Relaxed structures from a DFT study of Zn on Pt's site at the 1/2⟨110⟩ 60° dislocation in Pt (Fm-3m)

They can include metastable forms and reference structures, such as a clean host or a free molecule. Learned potentials proposed many of the starting structures, and made any amorphous part.

The defect in the dipole's cell (Pt629Zn), relaxed in PBEsol with the first 417 atoms held:
630
Lattice="42.2779 0 -0.6929 1.1936 27.1104 0.6847 0 0 8.3149" pbc="T T T"
Pt 19.886 1.14 -0.294
Pt 40.86 10.074 -0.264
Pt 42.398 12.442 -0.335
Pt 14.929 1.365 -0.198
Pt 28.166 5.28 -0.194
Pt 23.306 5.441 -0.23
Pt 25.012 7.633 -0.173
Pt 39.349 7.726 -0.17
Pt 36.134 9.88 -0.16
Pt 41.211 3.319 -0.053
Pt 37.839 5.403 -0.083
Pt 29.799 7.508 -0.136
Pt 34.577 7.553 -0.115
Pt 31.403 9.778 -0.118
Pt 26.667 9.852 -0.117
Pt 23.578 12.271 -0.046
Pt 20.491 14.74 0.061
Pt 22.11 16.962 0.119
Pt 6.497 8.136 0.16
Pt 19.104 19.406 0.208
Pt 20.867 21.591 0.25
Pt 3.283 10.302 0.276
Pt 22.611 23.738 0.27
Pt 1.832 7.935 0.397
Pt 19.376 26.111 0.375
Pt 3.902 3.552 0.641
Pt 0.425 5.613 0.55
Pt 2.385 1.282 0.67
Pt 5.384 5.79 0.67
Pt 7.409 1.505 0.841
Pt 22.359 1.022 1.047
Pt 17.409 1.259 1.143
Pt 24.053 3.176 1.091
Pt 12.444 1.446 1.191
Pt 19.124 3.394 1.151
Pt 9.064 3.68 1.159
Pt 30.59 5.237 1.244
Pt 25.738 5.352 1.16
Pt 20.866 5.542 1.173
Pt 15.929 5.752 1.247
Pt 27.405 7.556 1.227
Pt 22.625 7.728 1.214
Pt 41.734 7.829 1.162
Pt 38.498 9.97 1.181
Pt 14.135 3.605 1.255
Pt 35.419 5.313 1.308
Pt 40.266 5.507 1.277
Pt 10.762 5.854 1.346
Pt 32.19 7.507 1.269
Pt 36.963 7.631 1.253
Pt 17.899 7.949 1.26
Pt 13.284 8.148 1.343
Pt 29.034 9.793 1.27
Pt 33.769 9.811 1.255
Pt 24.306 9.941 1.27
Pt 19.616 10.17 1.302
Pt 25.925 12.167 1.324
Pt 42.171 1.156 1.377
Pt 8.763 8.133 1.436
Pt 14.958 10.408 1.369
Pt 21.236 12.392 1.36
Pt 16.558 12.638 1.411
Pt 22.828 14.614 1.423
Pt 2.049 26.11 1.411
Pt 7.009 26.345 1.436
Pt 10.299 10.499 1.458
Pt 11.866 12.784 1.473
Pt 18.149 14.861 1.467
Pt 13.451 15.044 1.499
Pt 8.742 15.061 1.545
Pt 19.773 17.083 1.526
Pt 15.062 17.283 1.539
Pt 10.327 17.362 1.539
Pt 7.154 19.589 1.536
Pt 3.893 21.74 1.505
Pt 8.726 21.892 1.52
Pt 5.439 24.047 1.453
Pt 5.625 10.413 1.583
Pt 7.17 12.741 1.56
Pt 4.032 14.919 1.631
Pt 5.595 17.263 1.58
Pt 21.477 19.298 1.577
Pt 2.381 19.417 1.591
Pt 16.719 19.502 1.596
Pt 11.931 19.631 1.558
Pt 13.566 21.857 1.617
Pt 10.327 24.161 1.561
Pt 4.186 8.041 1.68
Pt 0.937 10.184 1.742
Pt 2.468 12.557 1.679
Pt 18.426 21.693 1.653
Pt 20.14 23.853 1.695
Pt 15.229 24.049 1.711
Pt 21.849 25.993 1.715
Pt 11.971 26.372 1.709
Pt 16.908 26.219 1.792
Pt 2.878 5.714 1.933
Pt 1.406 3.435 2.005
Pt 4.893 1.414 2.082
Pt 6.46 3.672 2.175
Pt 42.398 12.442 2.437
Pt 19.886 1.14 2.478
Pt 9.943 1.492 2.474
Pt 21.594 3.28 2.498
Pt 23.306 5.441 2.541
Pt 40.859 10.074 2.507
Pt 14.929 1.365 2.573
Pt 16.637 3.508 2.587
Pt 28.166 5.28 2.577
Pt 18.411 5.65 2.59
Pt 8.079 5.824 2.644
Pt 29.799 7.508 2.636
Pt 25.012 7.633 2.599
Pt 39.349 7.726 2.602
Pt 20.252 7.835 2.617
Pt 36.134 9.88 2.612
Pt 41.211 3.319 2.719
Pt 11.615 3.668 2.662
Pt 37.839 5.403 2.688
Pt 13.394 5.828 2.683
Pt 34.577 7.553 2.657
Pt 15.576 8.061 2.684
Pt 31.403 9.778 2.654
Pt 26.667 9.852 2.654
Pt 21.955 10.049 2.667
Pt 17.285 10.295 2.717
Pt 23.578 12.271 2.726
Pt 11.017 8.177 2.773
Pt 12.629 10.482 2.798
Pt 18.898 12.518 2.77
Pt 14.214 12.732 2.826
Pt 20.491 14.74 2.833
Pt 2.986 23.939 2.84
Pt 4.534 26.236 2.789
Pt 6.497 8.136 2.932
Pt 7.97 10.47 2.898
Pt 9.519 12.784 2.899
Pt 15.803 14.967 2.87
Pt 11.096 15.078 2.904
Pt 22.11 16.962 2.891
Pt 17.423 17.193 2.923
Pt 7.96 17.331 2.938
Pt 12.695 17.344 2.923
Pt 4.767 19.512 2.939
Pt 9.541 19.634 2.925
Pt 6.312 21.83 2.886
Pt 11.142 21.902 2.95
Pt 7.883 24.131 2.87
Pt 9.486 26.403 2.935
Pt 3.283 10.302 3.048
Pt 4.817 12.664 3.001
Pt 6.387 15.004 2.968
Pt 3.231 17.173 3.01
Pt 19.104 19.406 2.98
Pt 14.325 19.58 2.967
Pt 20.867 21.591 3.021
Pt 15.994 21.783 3.035
Pt 22.611 23.738 3.042
Pt 12.779 24.121 3.044
Pt 1.679 14.814 3.077
Pt 17.681 23.958 3.103
Pt 19.376 26.111 3.147
Pt 1.832 7.935 3.169
Pt 14.443 26.308 3.173
Pt 0.425 5.613 3.322
Pt 2.385 1.282 3.441
Pt 3.902 3.552 3.412
Pt 5.385 5.79 3.442
Pt 7.409 1.505 3.613
Pt 22.359 1.022 3.818
Pt 17.409 1.259 3.915
Pt 24.053 3.176 3.863
Pt 19.124 3.394 3.923
Pt 9.064 3.68 3.931
Pt 25.738 5.352 3.931
Pt 20.866 5.543 3.944
Pt 41.734 7.829 3.933
Pt 12.444 1.446 3.963
Pt 14.135 3.605 4.027
Pt 30.59 5.237 4.016
Pt 40.266 5.507 4.048
Pt 15.929 5.752 4.018
Pt 32.19 7.507 4.04
Pt 27.405 7.556 3.998
Pt 36.963 7.631 4.025
Pt 22.625 7.728 3.986
Pt 17.9 7.949 4.032
Pt 29.034 9.793 4.042
Pt 33.769 9.811 4.026
Pt 24.306 9.941 4.042
Pt 38.498 9.97 3.953
Pt 42.171 1.156 4.149
Pt 35.419 5.313 4.079
Pt 10.763 5.854 4.118
Pt 13.284 8.148 4.114
Pt 19.616 10.17 4.074
Pt 14.958 10.408 4.14
Pt 25.925 12.167 4.095
Pt 21.236 12.392 4.132
Pt 8.763 8.133 4.208
Pt 10.299 10.499 4.23
Pt 16.558 12.638 4.183
Pt 11.866 12.784 4.245
Pt 22.828 14.614 4.195
Pt 18.149 14.861 4.239
Pt 5.439 24.047 4.225
Pt 2.049 26.11 4.182
Pt 7.009 26.345 4.208
Pt 7.17 12.741 4.331
Pt 13.451 15.044 4.271
Pt 8.742 15.061 4.316
Pt 19.773 17.083 4.298
Pt 15.062 17.283 4.311
Pt 10.327 17.362 4.311
Pt 21.477 19.298 4.349
Pt 7.153 19.589 4.308
Pt 11.931 19.631 4.33
Pt 3.893 21.74 4.277
Pt 8.726 21.892 4.292
Pt 10.327 24.161 4.332
Pt 5.625 10.413 4.355
Pt 2.468 12.557 4.45
Pt 4.032 14.919 4.403
Pt 5.595 17.263 4.352
Pt 2.381 19.417 4.362
Pt 16.719 19.502 4.367
Pt 18.426 21.693 4.425
Pt 13.566 21.857 4.389
Pt 4.186 8.041 4.452
Pt 0.937 10.184 4.514
Pt 20.14 23.853 4.467
Pt 15.229 24.049 4.482
Pt 21.849 25.992 4.487
Pt 11.971 26.372 4.48
Pt 16.908 26.219 4.564
Pt 2.878 5.714 4.705
Pt 1.406 3.435 4.777
Pt 4.894 1.414 4.854
Pt 6.46 3.672 4.947
Pt 19.886 1.14 5.25
Pt 9.943 1.492 5.246
Pt 42.398 12.442 5.208
Pt 14.929 1.365 5.345
Pt 21.594 3.28 5.27
Pt 28.166 5.28 5.349
Pt 23.306 5.441 5.313
Pt 40.859 10.074 5.279
Pt 16.638 3.508 5.359
Pt 11.615 3.668 5.433
Pt 18.412 5.65 5.362
Pt 8.079 5.824 5.416
Pt 29.799 7.508 5.408
Pt 25.012 7.633 5.37
Pt 34.577 7.553 5.428
Pt 39.349 7.726 5.373
Pt 20.252 7.835 5.389
Pt 31.403 9.778 5.425
Pt 26.667 9.852 5.426
Pt 36.134 9.88 5.384
Pt 21.955 10.049 5.439
Pt 41.211 3.319 5.491
Pt 37.839 5.403 5.46
Pt 13.394 5.828 5.455
Pt 15.576 8.061 5.456
Pt 11.017 8.177 5.545
Pt 17.285 10.295 5.489
Pt 23.578 12.271 5.498
Pt 18.898 12.518 5.542
Pt 12.629 10.482 5.569
Pt 14.214 12.732 5.597
Pt 20.491 14.74 5.604
Pt 15.803 14.967 5.641
Pt 2.986 23.939 5.612
Pt 7.883 24.131 5.642
Pt 4.534 26.236 5.56
Pt 6.497 8.136 5.703
Pt 7.97 10.47 5.67
Pt 9.519 12.784 5.67
Pt 6.387 15.004 5.739
Pt 11.096 15.078 5.675
Pt 22.11 16.962 5.663
Pt 17.423 17.193 5.695
Pt 7.96 17.331 5.71
Pt 12.695 17.344 5.695
Pt 4.767 19.512 5.711
Pt 9.541 19.634 5.697
Pt 14.325 19.58 5.739
Pt 6.312 21.83 5.658
Pt 11.142 21.902 5.722
Pt 9.486 26.403 5.706
Pt 3.283 10.302 5.819
Pt 4.817 12.664 5.772
Pt 1.679 14.814 5.848
Pt 3.231 17.173 5.782
Pt 19.104 19.406 5.751
Pt 20.867 21.591 5.793
Pt 15.994 21.783 5.807
Pt 22.61 23.738 5.813
Pt 12.779 24.121 5.815
Pt 1.832 7.935 5.94
Pt 17.68 23.958 5.875
Pt 19.376 26.111 5.919
Pt 14.443 26.308 5.944
Pt 0.425 5.613 6.093
Pt 2.385 1.282 6.213
Pt 3.902 3.552 6.184
Pt 5.385 5.79 6.213
Pt 7.409 1.505 6.384
Pt 22.359 1.022 6.59
Pt 24.053 3.176 6.634
Pt 17.409 1.259 6.687
Pt 12.444 1.446 6.735
Pt 19.124 3.394 6.695
Pt 9.064 3.68 6.702
Pt 25.738 5.352 6.703
Pt 20.866 5.543 6.716
Pt 41.734 7.829 6.705
Pt 38.498 9.97 6.725
Pt 14.135 3.605 6.798
Pt 30.59 5.237 6.788
Pt 40.266 5.507 6.82
Pt 15.929 5.752 6.79
Pt 32.19 7.507 6.812
Pt 27.405 7.556 6.77
Pt 36.963 7.631 6.797
Pt 22.625 7.728 6.758
Pt 17.9 7.949 6.803
Pt 29.034 9.793 6.814
Pt 33.769 9.811 6.798
Pt 24.306 9.941 6.814
Pt 19.616 10.17 6.846
Pt 42.171 1.156 6.921
Pt 35.419 5.313 6.851
Pt 10.762 5.854 6.889
Pt 13.284 8.148 6.886
Pt 14.958 10.408 6.912
Pt 25.925 12.167 6.867
Pt 21.236 12.392 6.904
Pt 8.763 8.133 6.98
Pt 10.299 10.499 7.002
Pt 16.558 12.638 6.954
Pt 11.866 12.784 7.017
Pt 22.828 14.614 6.966
Pt 18.149 14.861 7.011
Pt 13.451 15.044 7.042
Pt 3.893 21.74 7.048
Pt 5.439 24.047 6.996
Pt 2.049 26.11 6.954
Pt 7.009 26.345 6.979
Pt 5.625 10.413 7.126
Pt 7.17 12.741 7.103
Pt 8.742 15.061 7.088
Pt 19.773 17.083 7.07
Pt 5.595 17.263 7.123
Pt 15.062 17.283 7.083
Pt 10.327 17.362 7.083
Pt 21.477 19.298 7.12
Pt 2.381 19.417 7.134
Pt 16.719 19.502 7.139
Pt 7.153 19.589 7.08
Pt 11.931 19.631 7.101
Pt 8.726 21.892 7.063
Pt 10.327 24.161 7.104
Pt 4.186 8.041 7.224
Pt 2.468 12.557 7.222
Pt 4.032 14.919 7.174
Pt 18.426 21.693 7.196
Pt 13.566 21.857 7.16
Pt 20.14 23.853 7.239
Pt 0.937 10.184 7.286
Pt 15.229 24.049 7.254
Pt 21.849 25.992 7.259
Pt 16.908 26.219 7.336
Pt 11.971 26.372 7.252
Pt 1.406 3.435 7.549
Pt 2.878 5.714 7.477
Pt 4.893 1.414 7.625
Pt 6.46 3.672 7.718
Pt 9.943 1.492 8.018
Pt 21.594 3.28 8.042
Pt 16.637 3.508 8.131
Pt 18.411 5.65 8.134
Pt 11.615 3.668 8.205
Pt 8.079 5.824 8.187
Pt 13.393 5.828 8.227
Pt 20.252 7.835 8.16
Pt 15.576 8.061 8.227
Pt 21.955 10.049 8.211
Pt 11.017 8.177 8.317
Pt 17.285 10.295 8.261
Pt 12.629 10.482 8.341
Pt 18.898 12.518 8.314
Pt 4.533 26.236 8.332
Pt 7.97 10.47 8.442
Pt 14.214 12.732 8.369
Pt 9.519 12.784 8.442
Pt 15.803 14.967 8.413
Pt 11.096 15.078 8.447
Pt 6.312 21.83 8.429
Pt 2.986 23.939 8.384
Pt 7.883 24.131 8.414
Pt 4.817 12.664 8.544
Pt 6.387 15.004 8.511
Pt 17.423 17.193 8.467
Pt 7.96 17.331 8.482
Pt 12.695 17.344 8.467
Pt 4.767 19.512 8.483
Pt 9.541 19.634 8.468
Pt 14.325 19.58 8.511
Pt 11.142 21.902 8.493
Pt 9.485 26.403 8.478
Pt 1.679 14.814 8.62
Pt 3.231 17.173 8.554
Pt 15.994 21.783 8.578
Pt 17.68 23.958 8.647
Pt 12.779 24.121 8.587
Pt 14.443 26.308 8.716
Pt 24.828 0.914 -0.368
Pt 29.765 0.763 -0.272
Pt 26.505 3.086 -0.284
Pt 39.259 14.589 -0.26
Pt 37.696 12.225 -0.211
Pt 31.406 2.977 -0.132
Pt 33.005 5.249 -0.097
Pt 28.277 12.092 -0.078
Pt 32.986 12.084 -0.124
Pt 29.861 14.352 -0.053
Pt 34.556 14.408 -0.141
Pt 34.721 0.797 -0.012
Pt 39.686 1.032 0.012
Pt 36.291 3.097 -0.03
Pt 25.169 14.496 0.01
Pt 31.434 16.651 -0.04
Pt 32.963 19.1 -0.03
Pt 26.769 16.728 0.052
Pt 28.441 18.99 0.079
Pt 30.995 21.28 0.083
Pt 23.827 19.184 0.161
Pt 25.806 21.384 0.172
Pt 27.607 23.529 0.167
Pt 29.301 25.685 0.242
Pt 32.671 23.442 0.292
Pt 24.327 25.875 0.277
Pt 34.322 25.624 0.597
Pt 36.333 21.349 0.759
Pt 37.813 23.591 0.777
Pt 42.796 23.824 0.779
Pt 39.341 25.859 0.75
Pt 41.302 21.532 0.866
Pt 27.292 0.824 1.029
Pt 39.893 19.211 1.02
Pt 40.049 12.33 1.114
Pt 41.607 14.703 1.061
Pt 38.441 16.844 1.142
Pt 28.955 3.015 1.159
Pt 35.34 12.139 1.224
Pt 36.91 14.477 1.19
Pt 35.224 19 1.25
Pt 32.247 0.736 1.271
Pt 33.848 3.01 1.326
Pt 30.632 12.062 1.289
Pt 32.209 14.363 1.292
Pt 33.756 16.681 1.287
Pt 37.198 0.908 1.403
Pt 38.746 3.203 1.353
Pt 27.514 14.404 1.366
Pt 29.1 16.654 1.393
Pt 30.709 18.96 1.417
Pt 24.441 16.838 1.475
Pt 26.149 19.074 1.509
Pt 28.322 21.307 1.515
Pt 33.651 21.312 1.54
Pt 30.124 23.463 1.545
Pt 23.319 21.483 1.602
Pt 25.097 23.626 1.604
Pt 26.809 25.767 1.621
Pt 0.868 17.07 1.683
Pt 31.79 25.651 1.756
Pt 35.264 23.461 2.039
Pt 36.833 25.729 2.111
Pt 41.836 25.986 2.122
Pt 40.321 23.707 2.184
Pt 42.274 19.314 2.334
Pt 38.849 21.43 2.256
Pt 24.827 0.913 2.403
Pt 40.79 16.961 2.447
Pt 29.759 0.771 2.502
Pt 26.504 3.086 2.488
Pt 39.26 14.588 2.511
Pt 37.536 19.104 2.509
Pt 31.407 2.98 2.64
Pt 32.985 12.081 2.647
Pt 37.697 12.224 2.56
Pt 34.558 14.397 2.632
Pt 36.099 16.73 2.605
Pt 36.292 3.096 2.741
Pt 33.005 5.25 2.674
Pt 28.278 12.093 2.694
Pt 29.862 14.355 2.718
Pt 31.431 16.645 2.732
Pt 34.723 0.797 2.759
Pt 39.684 1.033 2.782
Pt 25.169 14.496 2.782
Pt 26.769 16.727 2.823
Pt 32.962 19.015 2.754
Pt 28.439 18.987 2.85
Pt 23.826 19.183 2.934
Pt 30.99 21.285 2.854
Pt 25.793 21.382 2.948
Pt 1.464 21.637 2.914
Pt 27.6 23.528 2.941
Pt 29.293 25.684 3.015
Pt 24.326 25.874 3.05
Pt 32.684 23.444 3.075
Pt 34.323 25.632 3.369
Pt 36.344 21.349 3.535
Pt 39.345 25.861 3.52
Pt 41.311 21.531 3.636
Pt 37.828 23.59 3.552
Pt 42.801 23.826 3.551
Pt 27.292 0.826 3.802
Pt 41.607 14.703 3.833
Pt 39.894 19.209 3.79
Pt 28.954 3.017 3.93
Pt 40.049 12.33 3.886
Pt 38.442 16.844 3.913
Pt 32.251 0.737 4.043
Pt 35.341 12.136 3.997
Pt 36.911 14.476 3.959
Pt 35.223 19.005 4.032
Pt 33.849 3.011 4.097
Pt 38.747 3.205 4.125
Pt 30.632 12.062 4.061
Pt 27.514 14.403 4.138
Pt 32.209 14.358 4.064
Pt 33.759 16.669 4.062
Pt 37.202 0.91 4.175
Pt 29.098 16.654 4.166
Pt 24.441 16.838 4.247
Pt 30.703 18.962 4.189
Pt 26.149 19.074 4.281
Pt 28.344 21.31 4.279
Pt 30.142 23.467 4.318
Pt 33.677 21.314 4.403
Pt 23.324 21.484 4.376
Pt 25.1 23.627 4.379
Pt 26.81 25.768 4.394
Pt 0.868 17.07 4.455
Pt 31.796 25.653 4.516
Pt 35.286 23.469 4.812
Pt 36.844 25.732 4.883
Pt 41.838 25.986 4.894
Pt 38.862 21.43 5.024
Pt 40.324 23.709 4.956
Pt 42.272 19.316 5.106
Pt 24.828 0.914 5.175
Pt 40.789 16.961 5.219
Pt 29.768 0.764 5.276
Pt 26.505 3.086 5.26
Pt 37.696 12.224 5.332
Pt 39.259 14.589 5.283
Pt 37.536 19.106 5.283
Pt 31.407 2.979 5.412
Pt 33.005 5.25 5.446
Pt 32.986 12.082 5.42
Pt 34.556 14.402 5.405
Pt 36.1 16.723 5.375
Pt 34.726 0.8 5.531
Pt 36.292 3.098 5.512
Pt 28.277 12.092 5.466
Pt 29.862 14.353 5.491
Pt 31.429 16.643 5.505
Pt 32.955 19.014 5.527
Pt 39.688 1.034 5.553
Pt 25.169 14.496 5.553
Pt 26.769 16.728 5.595
Pt 28.439 18.989 5.622
Pt 31.012 21.284 5.623
Pt 23.829 19.184 5.705
Pt 25.819 21.385 5.72
Pt 1.466 21.637 5.686
Pt 27.615 23.53 5.711
Pt 29.302 25.689 5.786
Pt 24.327 25.875 5.821
Pt 32.708 23.431 5.869
Pt 34.334 25.633 6.143
Pt 36.334 21.34 6.312
Pt 37.813 23.584 6.327
Pt 42.798 23.824 6.323
Pt 39.345 25.861 6.292
Pt 41.305 21.532 6.41
Pt 27.294 0.825 6.573
Pt 41.607 14.703 6.604
Pt 39.893 19.211 6.562
Pt 28.955 3.015 6.701
Pt 40.049 12.33 6.658
Pt 36.91 14.478 6.733
Pt 38.441 16.845 6.684
Pt 32.251 0.733 6.815
Pt 30.632 12.061 6.832
Pt 35.34 12.14 6.768
Pt 32.209 14.363 6.837
Pt 33.754 16.693 6.84
Pt 35.228 19.01 6.798
Pt 37.206 0.914 6.947
Pt 33.848 3.011 6.869
Pt 38.746 3.203 6.897
Pt 27.514 14.404 6.91
Pt 29.1 16.655 6.939
Pt 24.441 16.838 7.018
Pt 30.706 18.963 6.962
Pt 26.15 19.073 7.052
Pt 28.372 21.311 7.053
Zn 33.681 21.308 7.11
Pt 23.327 21.485 7.145
Pt 30.14 23.465 7.086
Pt 25.103 23.627 7.148
Pt 0.868 17.071 7.226
Pt 26.812 25.768 7.165
Pt 31.804 25.635 7.288
Pt 35.246 23.442 7.58
Pt 40.316 23.708 7.726
Pt 36.846 25.741 7.653
Pt 41.837 25.986 7.666
Pt 38.844 21.431 7.798
Pt 42.272 19.315 7.878
Pt 40.789 16.962 7.99
Pt 36.1 16.727 8.149
Pt 37.536 19.103 8.051
Pt 1.463 21.637 8.458
